Relaxed surfaces of ZrTiN2 (R-3m)

Miller indices refer to the conventional cell with roughly a = 3.1 Å, c = 15.2 Å. A slab's termination, or an adsorbate's site, needn't be the most stable one. Unless it was free, the lattice is the bulk crystal's, which may come from another functional.

A (10-14) slab (8 N, 4 Ti and 4 Zr atoms), relaxed in r2SCAN:
16
Lattice="3.1293 0 0 0 6.2398 0 0 0 21.7253" pbc="T T F"
N 0 3.153 7.497
N 0 6.144 7.539
Zr 1.565 1.512 7.61
Ti 1.565 4.672 7.718
N 1.565 1.461 9.749
N 1.565 4.733 9.689
Zr 0 3.092 9.798
Ti 0 6.22 9.789
Ti 1.565 1.552 11.937
Zr 1.565 4.68 11.927
N 0 0.071 11.976
N 0 3.039 12.036
Ti 0 3.1 14.007
Zr 0 0.02 14.116
N 1.565 1.627 14.186
N 1.565 4.619 14.229

A (10-14) slab with H added as an adsorbate (1 H, 16 N, 8 Ti and 8 Zr atoms), relaxed in r2SCAN with the first 16 atoms held:
33
Lattice="-6.2586 0 0 -3.1293 -6.2398 0 0 0 21.7253" pbc="T T F"
N -6.259 -3.087 6.247
N -3.129 -3.087 6.247
N -6.259 -0.095 6.289
N -3.129 -0.095 6.289
Zr -7.823 -4.728 6.36
Zr -4.694 -4.728 6.36
Ti -4.694 -1.568 6.468
Ti -1.565 -1.568 6.468
N -4.694 -1.507 8.439
N -1.565 -1.507 8.439
N -7.823 -4.779 8.499
N -4.694 -4.779 8.499
Zr -6.259 -3.148 8.548
Zr -3.129 -3.148 8.548
Ti -6.259 -0.02 8.539
Ti -3.129 -0.02 8.539
N -6.259 -6.175 10.717
N -3.129 -6.169 10.739
Ti -7.778 -4.718 10.695
Ti -4.739 -4.718 10.695
Zr -4.674 -1.537 10.681
Zr -1.585 -1.537 10.681
N -6.259 -3.186 10.797
N -3.129 -3.21 10.801
Ti -3.129 -3.141 12.75
Ti -6.259 -3.17 12.754
Zr -3.129 -6.219 12.886
N -7.822 -4.626 12.891
N -4.695 -4.626 12.891
N -4.694 -1.632 12.939
N -1.564 -1.632 12.939
Zr -3.129 -0.006 13.144
H -6.259 -6.16 15.053

A (10-14) slab with H added as an adsorbate (1 H, 16 N, 8 Ti and 8 Zr atoms), relaxed in r2SCAN with the first 16 atoms held:
33
Lattice="-6.2586 0 0 -3.1293 -6.2398 0 0 0 21.7253" pbc="T T F"
N -6.259 -3.087 6.247
N -3.129 -3.087 6.247
N -6.259 -0.095 6.289
N -3.129 -0.095 6.289
Zr -7.823 -4.728 6.36
Zr -4.694 -4.728 6.36
Ti -4.694 -1.568 6.468
Ti -1.565 -1.568 6.468
N -4.694 -1.507 8.439
N -1.565 -1.507 8.439
N -7.823 -4.779 8.499
N -4.694 -4.779 8.499
Zr -6.259 -3.148 8.548
Zr -3.129 -3.148 8.548
Ti -6.259 -0.02 8.539
Ti -3.129 -0.02 8.539
Ti -7.823 -4.709 10.671
Ti -4.694 -4.716 10.724
Zr -4.694 -1.533 10.666
Zr -1.565 -1.528 10.696
N -6.259 -6.169 10.792
N -3.129 -6.169 10.792
N -6.255 -3.194 10.783
N -3.133 -3.194 10.783
Ti -6.248 -3.157 12.732
Ti -3.14 -3.157 12.732
N -7.823 -4.561 12.771
N -4.694 -1.712 12.848
Zr -9.337 -6.227 13.028
Zr -6.309 -6.227 13.028
N -4.694 -4.642 12.96
N -1.565 -1.61 12.985
H -7.823 -6.206 14.57

A (10-14) slab with S added as an adsorbate (16 N, 1 S, 8 Ti and 8 Zr atoms), relaxed in r2SCAN with the first 16 atoms held:
33
Lattice="-6.2586 0 0 -3.1293 -6.2398 0 0 0 21.7253" pbc="T T F"
N -6.259 -3.087 6.247
N -3.129 -3.087 6.247
N -6.259 -0.095 6.289
N -3.129 -0.095 6.289
Zr -7.823 -4.728 6.36
Zr -4.694 -4.728 6.36
Ti -4.694 -1.568 6.468
Ti -1.565 -1.568 6.468
N -4.694 -1.507 8.439
N -1.565 -1.507 8.439
N -7.823 -4.779 8.499
N -4.694 -4.779 8.499
Zr -6.259 -3.148 8.548
Zr -3.129 -3.148 8.548
Ti -6.259 -0.02 8.539
Ti -3.129 -0.02 8.539
Ti -7.823 -4.745 10.695
Ti -4.694 -4.737 10.679
Zr -4.694 -1.519 10.7
Zr -1.565 -1.515 10.679
N -6.264 -6.177 10.789
N -3.123 -6.177 10.789
N -6.263 -3.197 10.793
N -3.125 -3.197 10.793
N -4.694 -4.579 12.714
Ti -6.272 -3.178 12.732
Ti -3.116 -3.178 12.733
N -1.565 -1.75 12.812
N -7.823 -4.666 12.948
N -4.694 -1.63 12.971
Zr -3.084 -0.009 13.181
Zr -0.045 -0.009 13.182
S -4.694 -6.183 15.184

A (10-14) slab with S added as an adsorbate (16 N, 1 S, 8 Ti and 8 Zr atoms), relaxed in r2SCAN with the first 16 atoms held:
33
Lattice="-6.2586 0 0 -3.1293 -6.2398 0 0 0 21.7253" pbc="T T F"
N -6.259 -3.087 6.247
N -3.129 -3.087 6.247
N -6.259 -0.095 6.289
N -3.129 -0.095 6.289
Zr -7.823 -4.728 6.36
Zr -4.694 -4.728 6.36
Ti -4.694 -1.568 6.468
Ti -1.565 -1.568 6.468
N -4.694 -1.507 8.439
N -1.565 -1.507 8.439
N -7.823 -4.779 8.499
N -4.694 -4.779 8.499
Zr -6.259 -3.148 8.548
Zr -3.129 -3.148 8.548
Ti -6.259 -0.02 8.539
Ti -3.129 -0.02 8.539
N -6.259 -6.179 10.703
Ti -7.777 -4.735 10.683
Ti -4.74 -4.735 10.683
Zr -4.67 -1.529 10.685
Zr -1.589 -1.529 10.685
N -3.129 -6.179 10.766
N -6.259 -3.191 10.813
N -3.129 -3.208 10.813
Ti -3.129 -3.156 12.75
N -7.833 -4.639 12.84
N -4.684 -4.638 12.84
Ti -6.259 -3.194 12.759
Zr -3.129 -6.236 12.93
N -4.708 -1.668 12.906
N -1.55 -1.668 12.906
Zr -3.129 -0.025 13.379
S -6.254 -6.113 15.633

A (10-14) slab (16 N, 8 Ti and 8 Zr atoms), relaxed in HSE06+D4 with the first 16 atoms held:
32
Lattice="-6.2586 0 0 -3.1293 -6.2398 0 0 0 21.7253" pbc="T T F"
N -6.259 -3.087 6.247
N -3.129 -3.087 6.247
N -6.259 -0.095 6.289
N -3.129 -0.095 6.289
Zr -7.823 -4.728 6.36
Zr -4.694 -4.728 6.36
Ti -4.694 -1.568 6.468
Ti -1.565 -1.568 6.468
N -4.694 -1.507 8.439
N -1.565 -1.507 8.439
N -7.823 -4.779 8.499
N -4.694 -4.779 8.499
Zr -6.259 -3.148 8.548
Zr -3.129 -3.148 8.548
Ti -6.259 -0.02 8.539
Ti -3.129 -0.02 8.539
Ti -7.823 -4.697 10.606
Ti -4.694 -4.697 10.606
Zr -4.694 -1.556 10.62
Zr -1.565 -1.556 10.62
N -6.259 -6.171 10.678
N -3.129 -6.171 10.678
N -6.259 -3.201 10.758
N -3.129 -3.201 10.758
Ti -6.259 -3.144 12.671
Ti -3.129 -3.144 12.671
Zr -6.259 -6.218 12.772
Zr -3.129 -6.218 12.772
N -7.823 -4.611 12.854
N -4.694 -4.611 12.854
N -4.694 -1.622 12.902
N -1.565 -1.622 12.902

A (10-14) slab with H added as an adsorbate (1 H, 16 N, 8 Ti and 8 Zr atoms), relaxed in HSE06+D4 with the first 16 atoms held:
33
Lattice="-6.2586 0 0 -3.1293 -6.2398 0 0 0 21.7253" pbc="T T F"
N -6.259 -3.087 6.247
N -3.129 -3.087 6.247
N -6.259 -0.095 6.289
N -3.129 -0.095 6.289
Zr -7.823 -4.728 6.36
Zr -4.694 -4.728 6.36
Ti -4.694 -1.568 6.468
Ti -1.565 -1.568 6.468
N -4.694 -1.507 8.439
N -1.565 -1.507 8.439
N -7.823 -4.779 8.499
N -4.694 -4.779 8.499
Zr -6.259 -3.148 8.548
Zr -3.129 -3.148 8.548
Ti -6.259 -0.02 8.539
Ti -3.129 -0.02 8.539
Ti -7.769 -4.736 10.62
Ti -4.748 -4.736 10.62
Zr -4.672 -1.536 10.628
Zr -1.586 -1.536 10.628
N -6.259 -6.185 10.693
N -3.129 -6.173 10.684
N -6.259 -3.186 10.768
N -3.129 -3.216 10.773
Ti -6.259 -3.186 12.676
Ti -3.129 -3.152 12.671
Zr -3.129 -6.22 12.793
N -7.824 -4.631 12.81
N -4.693 -4.631 12.81
N -4.694 -1.644 12.871
N -1.565 -1.644 12.871
Zr -3.129 -0.017 13.048
H -6.259 -6.122 14.951

A (10-14) slab with H added as an adsorbate (1 H, 16 N, 8 Ti and 8 Zr atoms), relaxed in HSE06+D4 with the first 16 atoms held:
33
Lattice="-6.2586 0 0 -3.1293 -6.2398 0 0 0 21.7253" pbc="T T F"
N -6.259 -3.087 6.247
N -3.129 -3.087 6.247
N -6.259 -0.095 6.289
N -3.129 -0.095 6.289
Zr -7.823 -4.728 6.36
Zr -4.694 -4.728 6.36
Ti -4.694 -1.568 6.468
Ti -1.565 -1.568 6.468
N -4.694 -1.507 8.439
N -1.565 -1.507 8.439
N -7.823 -4.779 8.499
N -4.694 -4.779 8.499
Zr -6.259 -3.148 8.548
Zr -3.129 -3.148 8.548
Ti -6.259 -0.02 8.539
Ti -3.129 -0.02 8.539
Ti -7.823 -4.731 10.596
Ti -4.694 -4.731 10.643
Zr -4.694 -1.528 10.617
Zr -1.565 -1.531 10.643
N -6.251 -6.176 10.744
N -3.137 -6.176 10.744
N -6.254 -3.198 10.749
N -3.134 -3.198 10.749
N -7.823 -4.553 12.693
Ti -6.246 -3.17 12.654
Ti -3.142 -3.17 12.654
N -4.694 -1.741 12.781
Zr -9.337 -6.229 12.929
Zr -6.31 -6.229 12.929
N -4.694 -4.644 12.884
N -1.565 -1.62 12.911
H -7.823 -6.216 14.452

A (10-14) slab with S added as an adsorbate (16 N, 1 S, 8 Ti and 8 Zr atoms), relaxed in HSE06+D4 with the first 16 atoms held:
33
Lattice="-6.2586 0 0 -3.1293 -6.2398 0 0 0 21.7253" pbc="T T F"
N -6.259 -3.087 6.247
N -3.129 -3.087 6.247
N -6.259 -0.095 6.289
N -3.129 -0.095 6.289
Zr -7.823 -4.728 6.36
Zr -4.694 -4.728 6.36
Ti -4.694 -1.568 6.468
Ti -1.565 -1.568 6.468
N -4.694 -1.507 8.439
N -1.565 -1.507 8.439
N -7.823 -4.779 8.499
N -4.694 -4.779 8.499
Zr -6.259 -3.148 8.548
Zr -3.129 -3.148 8.548
Ti -6.259 -0.02 8.539
Ti -3.129 -0.02 8.539
Ti -7.823 -4.756 10.632
Ti -4.694 -4.762 10.628
Zr -1.565 -1.507 10.637
Zr -4.694 -1.516 10.651
N -6.27 -6.181 10.753
N -3.118 -6.181 10.753
N -6.265 -3.198 10.758
N -3.123 -3.198 10.758
N -4.694 -4.559 12.641
Ti -6.274 -3.184 12.659
Ti -3.114 -3.184 12.659
N -1.565 -1.78 12.749
N -7.823 -4.662 12.866
N -4.694 -1.637 12.9
Zr -3.085 -0.009 13.072
Zr -0.044 -0.009 13.072
S -4.694 -6.182 15.059
